Relaxed structures from a DFT study of As on Si's site at the 30° Shockley partial in Si (Fd-3m)

They can include metastable forms and reference structures, such as a clean host or a free molecule. Learned potentials proposed many of the starting structures, and made any amorphous part.

The defect in the dipole's cell (AsSi575, charge +1), relaxed in r2SCAN:
576
Lattice="20.5541 -18.8822 0.9265 19.5229 18.8822 -0.7957 0 0 15.3992" pbc="T T T"
Si 11.992 9.029 -0.319
Si 27.567 9.823 -0.266
Si 16.499 5.888 -0.151
Si 25.378 6.674 -0.181
Si 25.361 9.022 -0.185
Si 14.232 9.81 -0.203
Si 14.259 12.177 -0.181
Si 16.55 3.532 -0.086
Si 23.227 3.531 -0.074
Si 23.17 5.883 -0.125
Si 18.724 6.667 -0.124
Si 18.706 9.024 -0.138
Si 20.929 9.806 -0.135
Si 20.939 12.163 -0.105
Si 23.158 12.949 -0.132
Si 16.501 12.952 -0.116
Si 23.194 15.305 -0.065
Si 21.019 2.739 -0.046
Si 16.561 15.311 -0.042
Si 18.803 16.105 -0.017
Si 12.379 -0.41 0.14
Si 18.913 -0.398 0.082
Si 14.551 0.389 0.067
Si 21.118 0.386 0.06
Si 12.423 -2.778 0.266
Si 25.757 -2.749 0.251
Si 28.088 -6.66 0.402
Si 10.289 -6.034 0.435
Si 10.284 -3.725 0.436
Si 30.329 -3.445 0.442
Si 30.324 -5.838 0.503
Si 8.05 -6.726 0.557
Si 5.877 -2.774 0.671
Si 32.599 -2.719 0.829
Si 5.952 -0.393 0.849
Si 3.787 0.409 0.941
Si 39.554 -0.409 1.067
Si 37.363 0.396 1.119
Si 4.064 2.763 1.163
Si 6.332 3.53 1.243
Si 32.83 -0.376 1.28
Si 6.377 5.894 1.319
Si 33.134 3.617 1.438
Si 33.139 5.955 1.472
Si 8.626 6.648 1.518
Si 30.934 2.837 1.605
Si 28.691 6.719 1.592
Si 28.691 9.062 1.634
Si 10.876 9.84 1.578
Si 9.186 -0.624 1.717
Si 10.949 2.694 1.68
Si 13.135 5.88 1.68
Si 26.496 5.904 1.737
Si 15.357 9.03 1.736
Si 24.251 9.801 1.749
Si 13.173 3.517 1.761
Si 26.542 3.553 1.77
Si 19.84 5.881 1.81
Si 15.366 6.668 1.758
Si 22.057 6.665 1.8
Si 22.036 9.018 1.787
Si 17.589 9.809 1.783
Si 24.254 12.15 1.775
Si 17.607 12.169 1.812
Si 19.837 12.953 1.829
Si 28.827 -0.387 1.935
Si 24.477 0.388 1.936
Si 17.678 2.743 1.862
Si 24.345 2.74 1.855
Si 19.896 3.526 1.867
Si 19.888 15.31 1.901
Si 22.113 16.106 1.883
Si 15.596 -0.399 2.041
Si 22.271 -0.402 1.977
Si 11.246 0.368 2.037
Si 17.801 0.391 2.003
Si 17.967 -16.117 2.095
Si 20.192 -15.319 2.078
Si 20.178 -3.535 2.113
Si 15.726 -2.753 2.128
Si 22.396 -2.754 2.117
Si 20.242 -12.962 2.15
Si 15.83 -12.154 2.204
Si 22.471 -12.178 2.167
Si 15.824 -9.805 2.229
Si 22.487 -9.819 2.196
Si 18.041 -9.024 2.192
Si 24.72 -9.041 2.244
Si 18.016 -6.672 2.179
Si 24.709 -6.678 2.222
Si 13.572 -5.904 2.242
Si 20.234 -5.89 2.169
Si 13.527 -3.551 2.192
Si 26.901 -3.529 2.218
Si 11.39 -9.061 2.346
Si 26.941 -5.892 2.3
Si 9.17 -2.884 2.328
Si 29.127 -2.712 2.3
Si 30.89 0.595 2.268
Si 29.201 -9.852 2.402
Si 11.376 -6.723 2.371
Si 31.451 -6.659 2.462
Si 6.942 -5.956 2.499
Si 6.961 -3.617 2.546
Si 33.7 -5.906 2.661
Si 33.746 -3.54 2.737
Si 7.256 0.365 2.697
Si 36.014 -2.775 2.817
Si 2.717 -0.407 2.86
Si 0.526 0.398 2.912
Si 36.295 -0.421 3.038
Si 34.131 0.38 3.131
Si 7.477 2.706 3.151
Si 34.21 2.76 3.309
Si 32.05 6.722 3.424
Si 9.747 3.433 3.536
As 29.788 3.723 3.537
Si 9.752 5.825 3.477
Si 29.792 6.09 3.543
Si 11.993 9.03 3.532
Si 11.987 6.649 3.578
Si 14.231 9.814 3.649
Si 27.579 9.813 3.584
Si 14.317 2.736 3.728
Si 27.592 2.749 3.714
Si 16.493 5.884 3.699
Si 23.177 5.883 3.722
Si 18.719 6.666 3.727
Si 25.385 6.679 3.671
Si 18.705 9.023 3.71
Si 25.365 9.029 3.664
Si 20.929 9.808 3.715
Si 14.253 12.183 3.674
Si 20.945 12.165 3.743
Si 16.496 12.954 3.74
Si 23.167 12.951 3.716
Si 27.706 0.383 3.841
Si 21.023 2.74 3.801
Si 16.543 3.526 3.767
Si 23.231 3.53 3.775
Si 16.549 15.313 3.818
Si 23.215 15.309 3.78
Si 18.788 16.105 3.84
Si 18.955 -0.396 3.919
Si 25.52 -0.395 3.912
Si 14.438 0.387 3.949
Si 21.16 0.388 3.899
Si 21.276 -16.116 3.996
Si 16.892 -15.312 4.045
Si 23.519 -15.322 4.022
Si 19.056 -2.75 4.027
Si 12.225 -0.428 4.047
Si 16.922 -12.956 4.111
Si 23.576 -12.963 4.095
Si 19.142 -12.17 4.085
Si 19.148 -9.813 4.114
Si 21.372 -9.032 4.118
Si 21.352 -6.675 4.103
Si 16.904 -5.892 4.105
Si 23.579 -5.896 4.131
Si 16.848 -3.539 4.052
Si 23.526 -3.539 4.065
Si 12.416 -2.774 4.123
Si 25.748 -2.745 4.106
Si 25.819 -12.188 4.161
Si 12.507 -9.825 4.245
Si 25.844 -9.821 4.183
Si 14.717 -9.028 4.164
Si 14.693 -6.678 4.156
Si 28.084 -9.041 4.299
Si 28.092 -6.661 4.251
Si 10.245 -5.913 4.293
Si 30.331 -5.844 4.349
Si 10.225 -3.552 4.3
Si 30.345 -3.456 4.288
Si 8.046 -6.722 4.407
Si 5.918 -2.792 4.513
Si 6.132 -0.43 4.636
Si 32.629 -2.737 4.659
Si 3.924 0.391 4.745
Si 30.934 0.592 4.72
Si 32.995 -0.405 5.03
Si 39.494 -0.409 4.957
Si 37.301 0.395 5.023
Si 4.083 2.755 5.002
Si 6.346 3.519 5.077
Si 33.146 3.623 5.247
Si 6.385 5.887 5.16
Si 33.145 5.958 5.333
Si 30.96 2.836 5.405
Si 8.631 6.645 5.363
Si 10.875 9.841 5.429
Si 10.921 2.681 5.545
Si 13.126 5.869 5.533
Si 28.689 6.723 5.522
Si 28.691 9.064 5.502
Si 13.158 3.501 5.616
Si 26.491 5.906 5.594
Si 15.36 6.661 5.608
Si 22.059 6.665 5.647
Si 15.355 9.024 5.584
Si 22.035 9.017 5.636
Si 17.589 9.804 5.632
Si 24.25 9.799 5.6
Si 24.249 12.147 5.629
Si 28.985 -0.367 5.703
Si 17.683 2.745 5.708
Si 24.338 2.741 5.708
Si 19.899 3.528 5.715
Si 26.536 3.557 5.657
Si 19.842 5.882 5.657
Si 17.611 12.164 5.659
Si 19.841 12.951 5.676
Si 19.895 15.309 5.744
Si 22.123 16.107 5.724
Si 15.631 -0.4 5.846
Si 17.827 0.393 5.824
Si 24.442 0.389 5.836
Si 20.184 -15.318 5.936
Si 22.245 -0.403 5.855
Si 17.957 -16.118 5.956
Si 20.237 -12.961 6.004
Si 15.834 -12.151 6.05
Si 22.467 -12.173 6.02
Si 22.488 -9.814 6.047
Si 18.041 -9.024 6.044
Si 18.014 -6.671 6.033
Si 20.232 -5.891 6.022
Si 13.534 -3.554 6.041
Si 20.175 -3.537 5.965
Si 15.731 -2.753 5.97
Si 22.391 -2.755 5.971
Si 11.089 0.349 5.987
Si 15.825 -9.803 6.081
Si 24.722 -9.034 6.095
Si 24.715 -6.671 6.071
Si 13.577 -5.907 6.085
Si 26.95 -5.881 6.146
Si 26.917 -3.513 6.065
Si 29.155 -2.7 6.138
Si 11.39 -9.063 6.176
Si 11.38 -6.726 6.172
Si 29.202 -9.854 6.251
Si 31.446 -6.658 6.317
Si 9.143 -2.873 6.306
Si 6.936 -5.959 6.355
Si 6.943 -3.622 6.425
Si 33.692 -5.9 6.519
Si 33.732 -3.531 6.604
Si 35.995 -2.767 6.677
Si 2.779 -0.406 6.657
Si 0.586 0.398 6.722
Si 7.09 0.394 6.651
Si 36.156 -0.403 6.935
Si 9.141 -0.621 6.961
Si 33.948 0.418 7.047
Si 7.448 2.724 7.021
Si 34.154 2.78 7.169
Si 9.745 5.83 7.331
Si 32.035 6.724 7.278
Si 9.732 3.442 7.393
Si 29.839 3.554 7.387
Si 29.838 5.913 7.393
Si 11.984 6.649 7.428
Si 11.992 9.029 7.381
Si 27.567 9.823 7.435
Si 16.499 5.889 7.548
Si 25.378 6.674 7.528
Si 25.361 9.022 7.515
Si 14.232 9.809 7.497
Si 14.259 12.177 7.519
Si 27.847 0.414 7.639
Si 14.33 2.737 7.574
Si 27.656 2.759 7.564
Si 16.55 3.532 7.614
Si 23.226 3.531 7.629
Si 23.17 5.883 7.574
Si 18.724 6.668 7.577
Si 18.706 9.024 7.561
Si 20.929 9.807 7.566
Si 20.939 12.163 7.595
Si 23.158 12.949 7.569
Si 16.501 12.952 7.584
Si 23.194 15.305 7.634
Si 25.633 -0.4 7.733
Si 21.018 2.739 7.652
Si 16.56 15.311 7.658
Si 18.802 16.105 7.683
Si 21.29 -16.116 7.84
Si 12.379 -0.41 7.84
Si 18.913 -0.398 7.781
Si 14.551 0.39 7.767
Si 21.118 0.386 7.761
Si 16.86 -15.316 7.897
Si 23.53 -15.324 7.862
Si 23.582 -12.965 7.939
Si 19.134 -12.173 7.937
Si 16.841 -3.536 7.904
Si 23.531 -3.537 7.913
Si 19.049 -2.751 7.879
Si 16.911 -12.959 7.965
Si 25.824 -12.194 8.005
Si 19.147 -9.816 7.964
Si 25.845 -9.825 8.03
Si 14.711 -9.029 8.016
Si 21.371 -9.032 7.969
Si 14.684 -6.68 8.009
Si 21.355 -6.675 7.952
Si 16.895 -5.89 7.957
Si 23.582 -5.895 7.98
Si 12.423 -2.778 7.965
Si 25.757 -2.749 7.953
Si 12.497 -9.813 8.097
Si 28.084 -9.042 8.148
Si 28.088 -6.661 8.102
Si 10.289 -6.034 8.135
Si 10.284 -3.725 8.136
Si 30.331 -3.447 8.147
Si 30.324 -5.839 8.203
Si 8.05 -6.726 8.253
Si 5.877 -2.774 8.371
Si 32.601 -2.719 8.53
Si 5.952 -0.393 8.549
Si 3.787 0.409 8.641
Si 39.552 -0.409 8.767
Si 37.361 0.396 8.82
Si 4.064 2.763 8.863
Si 6.332 3.53 8.943
Si 32.822 -0.379 8.984
Si 6.377 5.894 9.018
Si 33.116 3.611 9.135
Si 33.138 5.949 9.182
Si 8.626 6.647 9.217
Si 28.698 6.72 9.312
Si 28.69 9.058 9.331
Si 10.875 9.84 9.278
Si 9.186 -0.624 9.416
Si 10.95 2.694 9.38
Si 30.912 2.87 9.352
Si 13.136 5.88 9.38
Si 26.504 5.897 9.438
Si 15.357 9.03 9.436
Si 13.174 3.517 9.461
Si 26.544 3.545 9.492
Si 19.841 5.881 9.51
Si 15.367 6.668 9.458
Si 22.058 6.665 9.501
Si 22.037 9.017 9.487
Si 17.589 9.809 9.483
Si 24.253 9.8 9.45
Si 24.254 12.149 9.475
Si 17.607 12.168 9.512
Si 19.837 12.953 9.529
Si 28.831 -0.382 9.646
Si 24.476 0.389 9.639
Si 17.68 2.744 9.561
Si 24.348 2.742 9.552
Si 19.897 3.526 9.567
Si 19.887 15.31 9.601
Si 22.113 16.106 9.583
Si 15.597 -0.399 9.741
Si 22.271 -0.402 9.676
Si 11.246 0.368 9.736
Si 17.802 0.392 9.703
Si 17.961 -16.117 9.794
Si 20.188 -15.32 9.777
Si 20.178 -3.536 9.812
Si 15.726 -2.753 9.828
Si 22.395 -2.754 9.818
Si 20.24 -12.963 9.85
Si 15.826 -12.154 9.905
Si 22.47 -12.179 9.867
Si 15.824 -9.806 9.93
Si 22.487 -9.82 9.896
Si 18.04 -9.024 9.892
Si 24.719 -9.041 9.943
Si 18.017 -6.672 9.879
Si 24.708 -6.679 9.922
Si 13.572 -5.903 9.942
Si 20.234 -5.89 9.869
Si 13.528 -3.551 9.892
Si 26.902 -3.529 9.919
Si 11.389 -9.061 10.05
Si 26.94 -5.892 10
Si 9.17 -2.884 10.027
Si 29.126 -2.709 10.001
Si 30.891 0.61 9.961
Si 29.201 -9.852 10.101
Si 11.377 -6.723 10.071
Si 31.451 -6.66 10.162
Si 6.943 -5.958 10.199
Si 6.962 -3.619 10.245
Si 33.7 -5.907 10.361
Si 33.746 -3.542 10.437
Si 7.256 0.365 10.397
Si 36.014 -2.775 10.517
Si 2.716 -0.407 10.559
Si 0.525 0.398 10.612
Si 36.291 -0.421 10.738
Si 34.127 0.381 10.83
Si 7.477 2.706 10.851
Si 34.201 2.762 11.008
Si 32.029 6.72 11.124
Si 9.747 3.433 11.236
Si 29.788 3.717 11.241
Si 9.752 5.825 11.177
Si 29.791 6.025 11.243
Si 11.993 9.03 11.232
Si 11.987 6.649 11.277
Si 14.231 9.814 11.35
Si 27.581 9.811 11.284
Si 14.318 2.737 11.428
Si 27.653 2.765 11.414
Si 16.494 5.884 11.399
Si 23.181 5.882 11.422
Si 18.72 6.665 11.427
Si 25.39 6.676 11.37
Si 18.706 9.023 11.41
Si 25.368 9.025 11.364
Si 20.93 9.807 11.415
Si 14.253 12.183 11.374
Si 20.945 12.164 11.442
Si 16.495 12.954 11.44
Si 23.168 12.951 11.416
Si 27.693 0.398 11.539
Si 21.025 2.741 11.5
Si 16.544 3.526 11.466
Si 23.233 3.528 11.475
Si 16.549 15.313 11.517
Si 23.216 15.308 11.479
Si 18.788 16.105 11.54
Si 18.956 -0.396 11.619
Si 25.522 -0.402 11.612
Si 14.439 0.387 11.648
Si 21.16 0.388 11.598
Si 21.273 -16.116 11.695
Si 16.884 -15.313 11.744
Si 23.516 -15.322 11.721
Si 19.057 -2.749 11.727
Si 12.226 -0.428 11.746
Si 16.92 -12.957 11.811
Si 23.575 -12.963 11.795
Si 19.139 -12.171 11.784
Si 19.147 -9.815 11.814
Si 21.37 -9.033 11.818
Si 21.35 -6.677 11.803
Si 16.904 -5.89 11.805
Si 23.576 -5.899 11.831
Si 16.849 -3.538 11.752
Si 23.524 -3.543 11.765
Si 12.416 -2.774 11.823
Si 25.743 -2.749 11.805
Si 25.818 -12.188 11.86
Si 12.511 -9.831 11.944
Si 25.843 -9.821 11.882
Si 14.716 -9.026 11.864
Si 14.694 -6.677 11.855
Si 28.084 -9.041 11.999
Si 28.092 -6.662 11.951
Si 10.245 -5.913 11.992
Si 30.331 -5.843 12.048
Si 10.225 -3.552 11.999
Si 30.345 -3.455 11.987
Si 8.047 -6.725 12.107
Si 5.919 -2.794 12.213
Si 6.132 -0.431 12.336
Si 32.629 -2.737 12.358
Si 3.924 0.391 12.444
Si 30.936 0.607 12.418
Si 32.987 -0.407 12.726
Si 39.493 -0.409 12.657
Si 37.3 0.395 12.722
Si 4.082 2.755 12.701
Si 6.346 3.519 12.776
Si 6.385 5.887 12.859
Si 33.135 3.616 12.953
Si 33.145 5.953 13.021
Si 30.938 2.861 13.068
Si 8.631 6.646 13.063
Si 10.874 9.841 13.129
Si 10.922 2.681 13.244
Si 13.126 5.869 13.233
Si 28.694 6.724 13.202
Si 28.69 9.061 13.204
Si 13.158 3.501 13.315
Si 26.537 3.548 13.333
Si 26.498 5.9 13.292
Si 15.36 6.661 13.308
Si 22.06 6.664 13.345
Si 15.355 9.024 13.284
Si 22.037 9.016 13.335
Si 17.589 9.804 13.332
Si 24.251 9.798 13.298
Si 24.25 12.146 13.329
Si 28.987 -0.363 13.388
Si 17.685 2.745 13.409
Si 24.342 2.742 13.409
Si 19.901 3.527 13.415
Si 19.844 5.881 13.357
Si 17.611 12.164 13.359
Si 19.841 12.951 13.375
Si 19.895 15.309 13.443
Si 22.123 16.107 13.423
Si 15.632 -0.4 13.546
Si 17.828 0.393 13.524
Si 24.442 0.389 13.532
Si 20.182 -15.318 13.636
Si 22.246 -0.404 13.555
Si 17.954 -16.118 13.655
Si 20.237 -12.961 13.703
Si 15.83 -12.151 13.749
Si 22.467 -12.174 13.72
Si 22.487 -9.815 13.747
Si 18.041 -9.024 13.743
Si 18.015 -6.671 13.733
Si 20.232 -5.891 13.722
Si 13.534 -3.554 13.74
Si 20.174 -3.537 13.665
Si 15.732 -2.753 13.669
Si 22.391 -2.756 13.67
Si 11.089 0.349 13.687
Si 15.825 -9.804 13.779
Si 24.721 -9.035 13.795
Si 24.715 -6.672 13.771
Si 13.577 -5.906 13.784
Si 26.949 -5.881 13.846
Si 26.917 -3.514 13.763
Si 29.153 -2.694 13.834
Si 11.389 -9.064 13.872
Si 11.38 -6.728 13.871
Si 29.202 -9.854 13.95
Si 31.446 -6.658 14.016
Si 9.143 -2.874 14.005
Si 6.937 -5.961 14.055
Si 6.944 -3.623 14.125
Si 33.691 -5.899 14.22
Si 33.732 -3.53 14.302
Si 35.995 -2.767 14.377
Si 2.779 -0.406 14.356
Si 0.586 0.398 14.421
Si 7.09 0.394 14.35
Si 36.156 -0.403 14.634
Si 9.141 -0.621 14.66
Si 33.948 0.419 14.738
Si 7.448 2.724 14.721
Si 34.16 2.781 14.86
Si 9.745 5.83 15.03
Si 32.035 6.723 14.966
Si 9.732 3.442 15.092
Si 29.837 3.555 15.066
Si 29.837 5.914 15.079
Si 11.984 6.649 15.128
Si 27.655 2.758 15.248
Si 27.847 0.413 15.326
Si 14.331 2.737 15.274
Si 25.634 -0.4 15.429
Si 21.29 -16.116 15.538
Si 16.864 -15.316 15.6
Si 23.53 -15.324 15.561
Si 23.582 -12.965 15.638
Si 19.134 -12.173 15.636
Si 16.841 -3.536 15.604
Si 23.531 -3.537 15.612
Si 19.049 -2.751 15.578
Si 16.912 -12.958 15.661
Si 25.824 -12.194 15.705
Si 19.147 -9.815 15.664
Si 25.845 -9.824 15.729
Si 14.711 -9.03 15.714
Si 21.371 -9.032 15.669
Si 14.684 -6.68 15.708
Si 21.355 -6.675 15.652
Si 16.895 -5.89 15.656
Si 23.582 -5.895 15.679
Si 12.497 -9.813 15.792
Si 28.084 -9.042 15.847
